Relaxed structures from a DFT study of an O vacancy near the interface of amorphous SiO2 on amorphous InGaZnO4 (model 2)

They can include metastable forms and reference structures, such as a clean host or a free molecule. Learned potentials proposed many of the starting structures, and made any amorphous part.

A periodic cell (Ga20In20O149Si35Zn20), relaxed in r2SCAN:
244
Lattice="11 0 0 0 11 0 0 0 26.7144" pbc="T T T"
O 7.008 1.465 0.129
In 8.413 5.796 0.079
In 0.019 9.065 0.074
O 3.541 9.079 0.144
Zn 9.053 1.185 0.224
O 7.274 3.962 0.519
Zn 10.749 3.545 0.608
O 6.725 6.924 0.745
O 6.821 9.503 0.908
Zn 5.926 0.199 0.983
O 9.77 10.577 0.996
Ga 2.576 10.546 1.107
Zn 2.683 7.583 1.231
O 9.762 7.846 1.31
Zn 2.381 2.581 1.712
O 3.981 6.267 1.696
O 4.265 0.058 1.805
O 9.559 2.436 1.778
O 1.475 9.201 1.817
O 1.042 4.097 2.01
O 9.098 5.353 2.088
O 1.664 0.878 2.157
In 8.508 9.256 2.273
Zn 10.593 0.756 2.44
Zn 10.725 6.588 2.367
In 7.912 3.456 2.579
In 5.742 6.687 2.601
O 1.511 6.859 2.94
O 3.554 3.343 2.97
In 2.857 5.265 3.187
O 6.627 2.011 3.357
O 7.493 7.657 3.462
Ga 4.597 10.27 3.473
O 8.959 10.844 3.541
O 6.772 5.087 3.642
Ga 1.664 8.61 3.644
O 3.57 8.762 3.722
In 0.081 3.631 3.792
Ga 8.517 6.002 3.836
O 6.398 10.195 3.776
Zn 4.837 2.396 4.018
O 0.178 1.655 4.229
Zn 1.954 0.855 4.264
Ga 7.387 0.686 4.437
O 9.166 4.096 4.402
O 4.452 6.269 4.434
O 10.091 6.753 4.439
O 3.904 0.625 4.514
O 0.959 10.034 4.624
Zn 10.108 0.113 5.14
O 1.562 4.673 5.064
Zn 6.913 8.687 5.134
Ga 5.757 5.16 5.329
Ga 3.739 7.721 5.478
O 8.658 1.382 5.648
O 4.602 3.654 5.588
O 1.815 7.794 5.559
O 5.054 9.017 5.989
Ga 2.792 3.634 6.089
In 0.264 6.357 6.145
O 6.651 6.771 6.141
O 8.346 9.586 6.096
O 6.203 0.971 6.249
O 2.358 1.828 6.195
In 9.05 3.297 6.418
O 7.059 4.261 6.415
In 4.351 0.047 6.54
Ga 1.121 9.504 6.473
O 0.001 10.994 6.914
O 3.991 6.698 7.074
O 9.552 5.37 7.153
Zn 7.909 0.43 7.29
Ga 0.898 1.532 7.333
Zn 6.171 2.706 7.259
Ga 7.732 5.841 7.336
O 2.716 9.89 7.297
O 10.916 3.083 7.391
Zn 5.563 7.787 7.542
O 10.906 8.349 7.478
Ga 9.091 8.865 7.573
O 2.838 4.096 7.857
O 8.049 2.316 8.116
O 1.104 6.128 8.21
Ga 2.986 5.91 8.363
O 8.187 7.476 8.396
O 4.46 0.598 8.634
Zn 0.05 4.519 8.723
Zn 3.413 2.486 8.819
O 8.441 10.173 8.776
O 1.728 1.434 8.971
O 5.452 3.034 9.017
O 7.133 5.324 9.064
O 5.407 8.771 9.118
In 3.491 9.762 9.25
Ga 0.681 7.841 9.283
O 2.595 7.783 9.652
Ga 8.595 2.698 9.806
Ga 8.694 6.184 9.834
Ga 5.63 4.634 9.911
O 4.066 5.658 9.879
O 9.988 1.526 10.025
Zn 9.942 10.584 10.008
O 0.606 9.593 10.112
O 9.44 4.397 10.157
O 10.312 7.087 10.239
In 7.15 8.969 10.2
Ga 0.722 2.026 10.352
In 5.268 1.311 10.51
O 1.022 3.877 10.641
O 3.679 2.658 10.805
O 7.412 2.09 11.134
Ga 3.612 7.095 11.176
O 7.859 7.126 11.209
O 3.522 10.659 11.17
O 6.186 10.565 11.37
Ga 2.711 3.993 11.514
O 8.816 9.735 11.486
O 5.913 4.666 11.729
O 0.882 1.161 11.909
Zn 10.579 4.654 11.88
O 5.255 7.718 11.888
In 1.563 10.183 11.927
O 2.835 5.743 12.23
In 9.614 7.904 12.292
In 7.788 0.378 12.464
O 2.736 8.406 12.459
In 4.615 9.57 12.648
Zn 6.89 3.326 12.697
In 6.655 6.331 12.789
O 10.76 6.26 12.85
O 2.485 3.4 13.254
Zn 1.411 7.111 13.261
O 6.194 1.696 13.443
O 0.238 8.926 13.393
O 10.293 3.396 13.513
O 8.055 4.703 13.531
In 0.936 2.046 13.785
O 8.04 7.6 13.869
O 9.079 0.348 14.014
O 1.553 0.016 14.058
In 3.302 4.975 14.226
O 5.375 10.421 14.322
O 5.24 5.841 14.406
Si 9.172 4.032 14.533
Si 5.491 0.974 14.742
Si 0.784 9.77 14.708
O 4.02 1.585 15.079
O 2.134 6.462 15.112
O 8.307 2.902 15.315
Si 8.02 7.912 15.463
Si 9.127 10.653 15.466
O 1.883 8.991 15.57
O 8.01 9.502 15.648
O 1.532 2.561 15.661
O 9.86 4.904 15.737
O 10.596 10.053 15.733
O 4.242 7.881 15.76
Si 5.266 6.629 15.861
O 6.412 1.28 16.059
Si 3.047 2.394 16.078
O 3.776 3.934 16.136
O 6.713 7.232 16.13
Si 2.654 7.698 16.051
O 9.232 7.299 16.333
Si 7.853 1.898 16.492
O 8.919 0.713 16.652
Si 9.509 5.856 17.011
Si 4.602 4.853 17.267
O 3.092 1.843 17.58
O 2.506 7.537 17.641
O 5.914 4.104 17.791
O 8.245 5.245 17.832
O 7.918 2.6 17.938
O 10.636 6.116 18.145
O 0.711 0.761 18.392
Si 7.391 4.022 18.452
O 3.641 4.982 18.549
Si 1.987 1.745 18.744
O 1.398 3.181 19.201
Si 2.55 7.948 19.203
O 9.867 9.743 19.266
O 2.966 9.484 19.454
Si 10.836 0.035 19.559
Si 10.865 6.529 19.707
O 1.113 7.546 19.802
O 2.877 1.102 19.94
O 3.635 7.09 20.022
O 7.385 4.02 20.065
Si 3.803 5.495 20.088
O 9.898 1.118 20.339
O 9.671 7.391 20.413
O 0.142 5.133 20.505
Si 2.55 10.635 20.526
Si 1.278 3.974 20.611
Si 9.289 8.96 20.611
O 0.952 10.538 20.642
O 5.252 5.284 20.696
O 2.683 4.719 20.945
O 7.699 9.031 20.984
Si 6.505 4.52 21.336
O 1.02 2.851 21.75
Si 9.403 0.577 21.793
O 9.824 9.96 21.839
O 7.781 0.533 21.906
O 3.204 10.525 21.971
O 5.914 3.292 22.211
O 7.34 5.537 22.243
Si 7.247 10.009 22.232
O 5.655 9.886 22.317
O 10.069 1.511 22.926
Si 4.417 10.648 23.01
Si 0.488 2.272 23.156
O 4.907 1.146 23.345
O 9.621 5.005 23.389
O 8.851 7.426 23.376
Si 8.27 5.909 23.513
Si 5.347 2.674 23.578
O 7.842 9.737 23.726
O 1.413 1.24 24.02
O 3.992 3.407 24.155
O 0.49 3.505 24.187
O 0.95 6.034 24.273
Si 8.889 8.687 24.395
O 3.915 9.964 24.377
Si 10.79 4.914 24.479
O 6.495 2.85 24.724
O 3.223 7.398 24.791
O 7.561 5.66 24.914
O 10.321 9.209 24.852
Si 2.071 6.411 25.38
Si 4.018 8.699 25.368
O 5.599 8.35 25.456
Si 1.238 1.3 25.647
Si 3.497 3.561 25.688
O 8.182 8.19 25.801
O 2.787 4.998 25.89
O 10.247 4.925 26.03
O 10.819 1.867 26.186
O 2.413 2.402 26.231
Si 6.4 2.93 26.347
O 1.565 10.845 26.266
O 4.795 3.21 26.641
O 1.321 7.176 26.592
Si 6.755 8.271 26.553

A periodic cell (Ga20In20O149Si35Zn20, charge +2), relaxed in r2SCAN:
244
Lattice="11 0 0 0 11 0 0 0 26.7144" pbc="T T T"
In 10.933 9.036 0.015
O 6.933 1.479 0.149
In 8.332 5.809 0.057
O 3.455 9.073 0.096
Zn 8.957 1.178 0.235
O 7.183 3.982 0.544
Zn 10.672 3.535 0.614
O 6.636 6.926 0.716
Zn 5.823 0.17 0.894
O 6.746 9.497 0.88
O 9.687 10.553 0.968
Ga 2.493 10.513 1.086
Zn 2.626 7.579 1.211
O 9.68 7.814 1.256
Zn 2.309 2.56 1.717
O 3.911 6.263 1.697
O 4.181 0.053 1.762
O 9.506 2.422 1.818
O 1.403 9.17 1.809
O 0.977 4.093 2.012
O 1.573 0.85 2.145
O 9.025 5.357 2.087
In 8.449 9.243 2.225
Zn 10.679 6.568 2.294
Zn 10.528 0.726 2.419
In 7.862 3.483 2.57
In 5.687 6.672 2.58
O 3.451 3.322 3.01
O 1.433 6.835 2.966
In 2.797 5.259 3.179
O 6.59 2.051 3.383
O 7.424 7.674 3.443
Ga 4.537 10.29 3.432
O 8.933 10.813 3.536
Ga 1.6 8.602 3.621
O 6.73 5.099 3.671
O 3.508 8.783 3.7
O 6.337 10.229 3.75
In 0.024 3.606 3.781
Ga 8.462 6.028 3.823
Zn 4.803 2.433 4.003
Zn 1.899 0.828 4.195
O 0.158 1.649 4.279
Ga 7.375 0.686 4.365
O 9.125 4.103 4.412
O 4.425 6.277 4.422
O 10.022 6.792 4.42
O 3.83 0.66 4.456
O 0.883 10.025 4.617
Zn 10.09 0.13 5.146
O 1.518 4.644 5.094
Zn 6.854 8.723 5.081
Ga 5.717 5.175 5.351
Ga 3.71 7.744 5.43
O 1.791 7.802 5.547
O 8.591 1.334 5.647
O 4.566 3.662 5.612
In 0.256 6.35 6.034
O 5.005 9.05 5.951
Ga 2.762 3.62 6.124
O 8.249 9.574 6.134
O 6.678 6.753 6.171
O 6.136 1 6.293
O 2.397 1.797 6.344
In 8.966 3.25 6.374
Ga 1.069 9.495 6.444
In 4.244 0.155 6.477
O 7.009 4.253 6.482
O 4 6.696 7.026
O 10.973 10.985 6.97
O 9.538 5.348 7.136
O 2.669 9.917 7.234
Zn 7.816 0.381 7.265
Zn 6.113 2.701 7.29
O 10.841 3.016 7.321
Ga 0.879 1.513 7.404
Ga 7.729 5.81 7.385
Zn 5.577 7.807 7.444
O 10.857 8.315 7.421
Ga 9.053 8.837 7.56
O 2.807 4.108 7.9
O 1.076 6.097 8.13
O 8.07 2.278 8.178
Ga 2.991 5.935 8.322
Zn 10.925 4.549 8.455
O 8.233 7.432 8.47
O 4.362 0.653 8.59
O 8.435 10.156 8.788
Zn 3.344 2.534 8.92
O 5.497 8.802 9.012
O 1.571 1.636 9.133
O 5.416 3.061 9.068
In 3.57 9.659 9.071
O 7.313 5.198 9.173
Ga 0.703 7.785 9.158
O 2.627 7.687 9.498
Ga 8.633 2.76 9.833
O 4.155 5.645 9.821
Ga 8.847 6.176 9.86
O 0.618 9.567 9.923
Zn 9.981 10.59 9.893
Ga 5.719 4.644 9.957
O 9.689 4.375 10.176
In 7.171 8.916 10.208
O 10.459 7.058 10.302
In 5.323 1.262 10.376
O 9.903 1.514 10.413
Ga 0.711 1.955 10.671
O 3.718 2.524 10.957
O 3.523 10.563 10.951
Ga 3.718 6.968 11.071
O 7.348 2.237 11.154
O 8.035 7.13 11.25
O 6.239 10.583 11.351
O 8.905 9.736 11.475
O 1.16 3.48 11.719
O 5.376 7.763 11.69
In 1.638 9.953 11.692
O 5.92 4.794 11.804
Ga 3.019 3.792 11.984
Zn 10.653 4.725 11.999
O 0.858 0.823 12.102
In 7.995 0.492 12.229
O 2.779 8.159 12.197
In 9.777 7.983 12.314
O 3.058 5.612 12.409
In 4.52 9.559 12.448
Zn 6.582 3.271 12.794
In 6.821 6.47 12.787
O 10.841 6.322 12.972
Zn 1.556 7.032 13.275
O 0.482 9.046 13.383
O 6.355 1.39 13.488
O 4.115 3.536 13.6
O 9.953 3.496 13.607
In 0.344 1.958 13.712
O 2.705 10.356 13.731
O 9.293 0.608 13.848
O 7.635 4.715 13.844
O 8.252 7.676 13.93
In 4.041 5.576 14.323
O 5.442 7.175 14.394
O 5.486 10.024 14.361
Si 1.386 9.883 14.498
Si 8.84 4.013 14.701
Si 5.726 0.68 14.791
O 1.929 2.674 14.765
Si 3.491 2.749 14.926
O 0.423 0.129 15.043
O 2.564 6.778 15.078
O 4.326 1.39 15.185
Si 9.784 10.895 15.213
Si 5.519 8.577 15.278
O 8.056 2.773 15.4
Si 8.373 8.15 15.481
O 9.454 9.353 15.453
O 9.581 4.792 15.921
O 1.613 9.045 15.853
O 3.984 4.006 15.98
O 6.922 8.691 16.008
O 6.698 0.687 16.074
Si 2.723 7.943 16.219
O 4.213 8.611 16.177
O 9.306 0.734 16.498
Si 7.961 1.628 16.529
O 8.756 7.087 16.599
Si 9.08 5.641 17.228
O 2.966 2.435 17.574
Si 4.032 3.668 17.624
O 2.535 7.434 17.7
O 7.751 4.904 17.822
O 7.849 2.25 17.996
O 5.563 3.36 17.994
O 0.659 0.874 18.305
O 10.18 5.878 18.381
Si 7.096 3.584 18.528
O 3.563 4.887 18.538
Si 1.91 1.877 18.703
O 9.859 9.806 19.226
O 1.234 3.205 19.317
Si 2.465 7.867 19.26
Si 10.793 0.134 19.508
O 2.877 9.404 19.495
O 2.922 1.065 19.674
O 0.973 7.461 19.68
Si 10.702 6.476 19.813
O 7.228 3.669 20.125
Si 3.759 5.41 20.088
O 3.521 6.992 20.086
O 9.834 1.19 20.298
Si 2.532 10.684 20.437
O 9.601 7.46 20.485
O 5.245 5.193 20.594
Si 9.248 9.041 20.583
O 0.936 10.688 20.574
Si 1.215 3.982 20.74
O 0.103 5.166 20.694
O 7.652 9.126 20.912
O 2.677 4.636 20.992
Si 6.404 4.369 21.349
Si 9.335 0.639 21.759
O 1.009 2.826 21.838
O 9.797 10.036 21.793
O 7.716 0.584 21.878
O 3.189 10.703 21.88
O 5.699 3.233 22.248
O 7.296 5.375 22.208
Si 7.182 10.055 22.191
O 5.59 9.914 22.274
O 9.982 1.549 22.917
Si 4.343 10.639 22.991
Si 0.411 2.255 23.215
O 8.687 7.388 23.316
O 9.559 4.989 23.402
O 4.852 1.079 23.507
Si 8.176 5.849 23.489
Si 5.22 2.635 23.652
O 7.796 9.744 23.667
O 1.31 1.197 24.064
O 3.855 3.352 24.211
O 3.745 9.84 24.25
O 0.406 3.478 24.254
O 0.88 6.002 24.289
Si 8.794 8.646 24.337
Si 10.71 4.898 24.504
O 6.391 2.885 24.758
O 3.175 7.301 24.822
O 10.246 9.118 24.789
O 7.471 5.622 24.896
Si 3.925 8.655 25.323
Si 1.991 6.359 25.409
O 5.521 8.383 25.416
Si 1.132 1.262 25.684
Si 3.389 3.517 25.745
O 8.089 8.178 25.756
O 2.663 4.942 25.959
O 10.161 4.923 26.054
O 10.721 1.845 26.221
O 2.321 2.341 26.288
O 1.441 10.793 26.276
Si 6.308 2.943 26.379
Si 6.67 8.271 26.516
O 1.242 7.152 26.607
O 4.698 3.186 26.692

A periodic cell (Ga20In20O149Si35Zn20, charge +2), relaxed in HSE06:
244
Lattice="11 0 0 0 11 0 0 0 26.7144" pbc="T T T"
In 8.281 5.715 0.014
In 10.957 9.04 0.018
O 6.901 1.429 0.117
O 3.477 9.091 0.069
Zn 8.943 1.155 0.196
O 7.167 3.926 0.532
Zn 10.644 3.52 0.619
O 6.668 6.895 0.711
Zn 5.812 0.098 0.86
O 6.78 9.455 0.887
O 9.702 10.553 0.947
Ga 2.508 10.531 1.08
Zn 2.665 7.598 1.201
O 9.762 7.853 1.306
Zn 2.284 2.612 1.714
O 3.958 6.303 1.727
O 4.192 0.03 1.776
O 9.451 2.393 1.764
O 1.447 9.181 1.808
O 0.92 4.106 2.028
O 9.004 5.359 2.05
O 1.588 0.876 2.124
In 8.501 9.237 2.213
Zn 10.729 6.519 2.252
Zn 10.531 0.759 2.384
In 7.879 3.486 2.572
In 5.733 6.689 2.589
O 3.438 3.365 3.003
O 1.473 6.841 2.963
In 2.858 5.307 3.213
O 6.596 2.081 3.392
O 7.452 7.69 3.445
Ga 4.54 10.313 3.464
O 8.952 10.814 3.515
Ga 1.616 8.607 3.618
O 6.756 5.121 3.679
O 3.513 8.811 3.735
In 0.077 3.64 3.847
Ga 8.49 6.035 3.791
O 6.338 10.255 3.772
Zn 4.793 2.46 4.002
Zn 1.897 0.812 4.157
Ga 7.414 0.696 4.299
O 0.17 1.668 4.254
O 9.144 4.08 4.388
O 4.454 6.316 4.437
O 10.063 6.737 4.402
O 3.825 0.684 4.475
O 0.891 10.027 4.611
Zn 10.102 0.163 5.14
O 1.54 4.67 5.118
Zn 6.86 8.745 5.088
Ga 5.74 5.197 5.354
Ga 3.717 7.776 5.448
O 8.566 1.336 5.631
O 4.564 3.714 5.582
O 1.789 7.819 5.553
In 0.266 6.375 6.047
O 5.014 9.076 5.968
Ga 2.789 3.653 6.147
O 8.261 9.577 6.147
O 6.67 6.755 6.194
O 6.102 1.03 6.38
O 2.422 1.838 6.384
In 8.955 3.252 6.356
Ga 1.081 9.517 6.444
In 4.228 0.196 6.508
O 7.019 4.258 6.491
O 0.001 0.016 6.95
O 3.976 6.744 7.048
O 9.534 5.364 7.117
Zn 7.792 0.372 7.248
O 2.679 9.93 7.248
O 10.838 3.042 7.275
Ga 0.883 1.549 7.404
Zn 6.154 2.718 7.356
Ga 7.733 5.816 7.392
O 10.865 8.345 7.434
Zn 5.57 7.827 7.456
Ga 9.056 8.843 7.574
O 2.841 4.145 7.915
O 1.063 6.109 8.137
O 8.096 2.296 8.185
Ga 2.982 5.969 8.342
Zn 10.89 4.562 8.441
O 8.236 7.437 8.467
O 4.334 0.661 8.637
O 8.427 10.155 8.797
Zn 3.334 2.556 8.94
O 5.488 8.802 9.045
O 1.544 1.7 9.139
O 5.426 3.069 9.122
In 3.57 9.662 9.087
O 7.289 5.23 9.179
Ga 0.685 7.799 9.174
O 2.604 7.701 9.515
Ga 8.638 2.754 9.848
O 4.151 5.675 9.84
Ga 8.819 6.195 9.872
Zn 9.956 10.603 9.922
Ga 5.708 4.669 9.981
O 0.588 9.571 9.959
O 9.665 4.389 10.178
In 7.162 8.947 10.214
O 10.426 7.079 10.304
In 5.294 1.273 10.402
O 9.917 1.526 10.411
Ga 0.711 1.964 10.694
O 3.708 2.538 10.98
O 3.491 10.543 10.97
Ga 3.696 6.977 11.099
O 7.365 2.225 11.178
O 7.999 7.154 11.255
O 6.205 10.598 11.361
O 8.864 9.744 11.494
O 1.153 3.486 11.737
O 5.338 7.769 11.741
In 1.614 9.956 11.712
O 5.921 4.805 11.827
Ga 3.002 3.798 12.009
Zn 10.637 4.718 12.013
O 0.852 0.835 12.126
O 2.743 8.163 12.211
In 7.948 0.478 12.265
In 9.745 7.987 12.312
O 3.051 5.617 12.425
In 4.486 9.559 12.464
Zn 6.625 3.281 12.792
In 6.802 6.481 12.8
O 10.811 6.335 12.955
Zn 1.524 7.037 13.291
O 0.449 9.048 13.391
O 6.33 1.39 13.504
O 9.964 3.478 13.636
O 4.055 3.55 13.633
In 0.346 1.947 13.745
O 2.669 10.349 13.746
O 7.662 4.715 13.84
O 9.254 0.587 13.862
O 8.225 7.682 13.936
In 4.012 5.58 14.34
O 5.425 7.159 14.423
O 5.457 10.023 14.374
Si 1.352 9.875 14.507
Si 8.847 4.009 14.714
Si 5.699 0.682 14.804
O 1.904 2.659 14.82
Si 3.463 2.754 14.961
O 0.388 0.12 15.051
O 2.539 6.778 15.085
O 4.306 1.397 15.196
Si 9.751 10.884 15.223
Si 5.496 8.571 15.288
O 8.053 2.779 15.414
Si 8.346 8.146 15.487
O 9.426 9.345 15.468
O 9.584 4.795 15.928
O 1.585 9.037 15.859
O 3.969 4.016 15.998
O 6.898 8.687 16.014
O 6.676 0.696 16.08
Si 2.699 7.941 16.221
O 4.186 8.61 16.177
O 9.279 0.725 16.506
Si 7.944 1.628 16.534
O 8.73 7.079 16.597
Si 9.08 5.643 17.23
O 2.983 2.436 17.59
Si 4.035 3.678 17.637
O 2.525 7.421 17.697
O 7.762 4.901 17.831
O 7.835 2.247 18
O 5.567 3.379 17.99
O 0.678 0.881 18.312
O 10.184 5.895 18.371
Si 7.096 3.587 18.528
O 3.569 4.889 18.556
Si 1.929 1.876 18.715
O 9.881 9.812 19.218
O 1.261 3.202 19.331
Si 2.47 7.864 19.252
Si 10.812 0.137 19.508
O 2.875 9.403 19.464
O 2.941 1.056 19.676
O 0.987 7.451 19.684
Si 10.71 6.479 19.806
O 7.22 3.671 20.122
Si 3.764 5.425 20.098
O 3.537 7.006 20.078
O 9.851 1.19 20.292
Si 2.547 10.671 20.423
O 9.618 7.47 20.475
O 5.246 5.207 20.608
Si 9.269 9.049 20.57
O 0.954 10.69 20.57
Si 1.222 3.993 20.743
O 0.101 5.163 20.677
O 7.677 9.132 20.898
O 2.672 4.667 21.001
Si 6.41 4.38 21.344
Si 9.355 0.639 21.751
O 1.018 2.848 21.847
O 9.815 10.04 21.779
O 7.74 0.58 21.878
O 3.214 10.652 21.858
O 5.713 3.25 22.249
O 7.321 5.385 22.178
Si 7.217 10.05 22.186
O 5.627 9.91 22.264
O 9.997 1.552 22.906
Si 4.37 10.625 22.964
Si 0.418 2.264 23.214
O 8.705 7.383 23.313
O 9.568 4.992 23.402
O 4.849 1.081 23.455
Si 8.187 5.849 23.468
Si 5.221 2.629 23.634
O 7.828 9.733 23.66
O 1.315 1.208 24.059
O 3.858 3.341 24.195
O 3.797 9.833 24.234
O 0.402 3.48 24.256
O 0.888 5.998 24.299
Si 8.817 8.633 24.337
Si 10.714 4.9 24.507
O 6.383 2.854 24.747
O 3.189 7.308 24.803
O 10.263 9.1 24.799
O 7.453 5.609 24.854
Si 3.952 8.65 25.31
Si 2.013 6.364 25.4
O 5.541 8.358 25.43
Si 1.137 1.274 25.677
Si 3.393 3.516 25.726
O 8.113 8.154 25.751
O 2.7 4.953 25.94
O 10.149 4.922 26.048
O 10.724 1.842 26.208
O 2.311 2.366 26.277
O 1.46 10.811 26.271
Si 6.29 2.893 26.366
Si 6.701 8.238 26.515
O 1.279 7.154 26.602
O 4.69 3.164 26.674

A periodic cell (Ga20In20O149Si35Zn20, charge +1, net moment 1 μB), relaxed in HSE06:
244
Lattice="11 0 0 0 11 0 0 0 26.7144" pbc="T T T"
In 8.287 5.705 0.034
In 10.96 9.029 0.049
O 6.908 1.412 0.125
O 3.483 9.072 0.093
Zn 8.955 1.14 0.214
O 7.176 3.905 0.526
Zn 10.649 3.51 0.625
O 6.664 6.878 0.719
Zn 5.827 0.092 0.898
O 6.784 9.442 0.897
O 9.707 10.542 0.972
Ga 2.512 10.52 1.102
Zn 2.661 7.579 1.217
O 9.747 7.84 1.319
Zn 2.286 2.577 1.725
O 3.953 6.268 1.712
O 4.2 0.013 1.792
O 9.456 2.383 1.766
O 1.432 9.169 1.807
O 0.931 4.08 2.03
O 9.003 5.334 2.055
O 1.602 0.851 2.155
In 8.489 9.226 2.24
Zn 10.708 6.52 2.289
Zn 10.536 0.74 2.413
In 7.87 3.452 2.578
In 5.721 6.653 2.593
O 1.474 6.829 2.947
O 3.458 3.34 2.984
In 2.843 5.273 3.196
O 6.597 2.039 3.396
O 7.448 7.653 3.448
Ga 4.546 10.274 3.475
O 8.936 10.792 3.539
Ga 1.609 8.592 3.622
O 6.746 5.083 3.673
O 3.507 8.773 3.703
In 0.059 3.619 3.839
Ga 8.478 5.998 3.801
O 6.348 10.218 3.762
Zn 4.792 2.421 3.999
Zn 1.9 0.82 4.236
O 0.143 1.645 4.231
Ga 7.387 0.669 4.361
O 9.128 4.061 4.385
O 4.447 6.277 4.416
O 10.06 6.708 4.392
O 3.85 0.643 4.494
O 0.897 10.011 4.618
Zn 10.096 0.13 5.148
O 1.531 4.651 5.082
Zn 6.877 8.708 5.095
Ga 5.726 5.158 5.357
Ga 3.709 7.737 5.423
O 1.782 7.792 5.538
O 8.582 1.318 5.647
O 4.549 3.678 5.561
O 5.01 9.037 5.916
Ga 2.766 3.605 6.102
In 0.253 6.356 6.054
O 6.664 6.721 6.181
O 8.271 9.544 6.158
O 6.141 0.976 6.348
O 2.347 1.8 6.281
In 8.955 3.235 6.363
In 4.278 0.112 6.515
O 7.004 4.221 6.491
Ga 1.082 9.497 6.454
O 10.996 10.991 6.946
O 3.984 6.704 7.008
O 9.525 5.341 7.089
O 2.69 9.892 7.24
Zn 7.834 0.345 7.286
O 10.836 3.032 7.279
Ga 0.871 1.53 7.401
Zn 6.177 2.657 7.374
Ga 7.724 5.791 7.392
Zn 5.559 7.806 7.44
O 10.868 8.323 7.441
Ga 9.053 8.818 7.604
O 2.824 4.093 7.862
O 1.059 6.077 8.117
O 8.109 2.264 8.178
Ga 2.972 5.917 8.284
Zn 10.867 4.551 8.458
O 8.224 7.402 8.461
O 4.313 0.655 8.616
O 8.44 10.121 8.826
Zn 3.348 2.544 8.924
O 5.53 8.951 8.904
O 1.568 1.65 9.111
O 5.438 3.006 9.123
In 3.559 9.661 9.107
O 7.28 5.209 9.163
Ga 0.689 7.788 9.187
O 2.612 7.685 9.453
O 4.149 5.629 9.744
Ga 8.658 2.713 9.848
Ga 5.699 4.627 9.948
Ga 8.797 6.181 9.89
O 0.618 9.558 9.987
Zn 9.953 10.553 9.988
O 9.649 4.374 10.155
In 7.094 8.911 10.249
O 10.418 7.058 10.289
O 9.957 1.497 10.376
In 5.214 1.207 10.458
Ga 0.734 1.955 10.669
O 3.676 2.541 10.946
Ga 3.685 6.952 10.997
O 3.566 10.52 11.009
O 7.409 2.201 11.17
O 8.009 7.133 11.289
O 5.372 7.754 11.429
O 6.202 10.586 11.433
O 8.842 9.734 11.538
O 1.133 3.528 11.61
In 1.655 9.969 11.748
O 5.919 4.791 11.778
Ga 2.953 3.82 11.957
Zn 10.644 4.73 11.993
O 0.909 0.869 12.135
O 2.759 8.155 12.142
In 7.92 0.479 12.311
O 3.06 5.643 12.305
In 9.739 7.968 12.36
In 4.525 9.415 12.521
Zn 6.747 3.354 12.735
In 6.707 6.523 12.795
O 10.86 6.336 12.947
Zn 1.617 6.963 13.247
O 0.421 9.048 13.365
O 6.36 1.592 13.529
O 3.738 3.545 13.637
O 10.04 3.519 13.627
In 0.326 1.909 13.778
O 7.763 4.759 13.759
O 2.648 10.281 13.78
O 9.272 0.628 13.881
O 8.191 7.648 13.965
O 5.298 7.864 14.014
In 4.219 5.601 14.229
O 5.437 10.346 14.42
Si 1.318 9.811 14.523
Si 8.925 4.092 14.681
Si 5.676 0.939 14.83
O 1.733 2.591 15.046
Si 3.288 2.826 15.028
O 2.693 6.784 15.013
O 0.374 0.063 15.086
O 4.252 1.547 15.233
Si 5.454 8.903 15.245
Si 9.738 10.889 15.243
O 8.188 2.866 15.442
O 9.386 9.354 15.441
Si 8.275 8.185 15.489
O 1.545 8.928 15.849
O 9.603 4.948 15.884
O 3.849 4.047 16.047
O 6.854 8.801 15.989
O 6.645 0.922 16.119
Si 2.77 7.93 16.169
O 4.182 8.748 16.188
O 9.254 0.722 16.526
Si 7.989 1.725 16.551
O 8.632 7.166 16.658
Si 9.058 5.721 17.21
Si 4.032 3.684 17.647
O 3.028 2.403 17.677
O 2.634 7.382 17.652
O 7.757 4.955 17.812
O 7.904 2.331 18.028
O 5.587 3.419 17.958
O 0.692 0.876 18.354
O 10.167 5.935 18.354
Si 7.102 3.646 18.516
O 3.578 4.861 18.622
Si 1.944 1.871 18.767
Si 2.494 7.858 19.188
O 9.852 9.828 19.236
O 1.262 3.203 19.36
O 2.892 9.402 19.415
Si 10.818 0.125 19.532
O 0.986 7.484 19.578
O 2.917 1.05 19.77
Si 10.723 6.507 19.772
O 7.201 3.737 20.113
Si 3.75 5.43 20.142
O 3.495 7.007 20.102
O 9.881 1.187 20.336
Si 2.543 10.619 20.43
O 9.649 7.483 20.494
Si 9.271 9.051 20.589
O 0.948 10.611 20.577
O 0.122 5.201 20.654
O 5.227 5.261 20.686
Si 1.218 4.01 20.758
O 7.68 9.117 20.929
O 2.668 4.665 21.055
Si 6.408 4.413 21.358
Si 9.361 0.634 21.782
O 9.813 10.035 21.809
O 7.744 0.572 21.899
O 0.976 2.873 21.866
O 3.205 10.537 21.867
O 7.338 5.399 22.194
Si 7.225 10.041 22.212
O 5.735 3.26 22.256
O 5.638 9.894 22.297
O 9.991 1.545 22.946
Si 4.363 10.603 22.969
Si 0.411 2.267 23.236
O 8.728 7.38 23.338
O 4.811 1.088 23.396
O 9.583 4.985 23.413
Si 8.204 5.847 23.484
Si 5.218 2.621 23.622
O 7.836 9.729 23.688
O 1.322 1.207 24.063
O 3.866 3.34 24.198
O 0.409 3.475 24.288
O 0.899 5.994 24.301
O 3.816 9.853 24.276
Si 8.828 8.63 24.362
Si 10.725 4.899 24.522
O 6.38 2.81 24.745
O 3.194 7.314 24.803
O 10.27 9.104 24.829
O 7.469 5.596 24.868
Si 3.959 8.648 25.331
Si 2.023 6.364 25.402
O 5.547 8.345 25.441
Si 1.15 1.266 25.685
Si 3.402 3.512 25.729
O 8.118 8.139 25.768
O 2.712 4.953 25.937
O 10.159 4.924 26.061
O 10.734 1.827 26.217
O 2.319 2.363 26.279
O 1.481 10.807 26.28
Si 6.297 2.871 26.364
Si 6.704 8.225 26.529
O 1.284 7.149 26.601
O 4.7 3.155 26.673
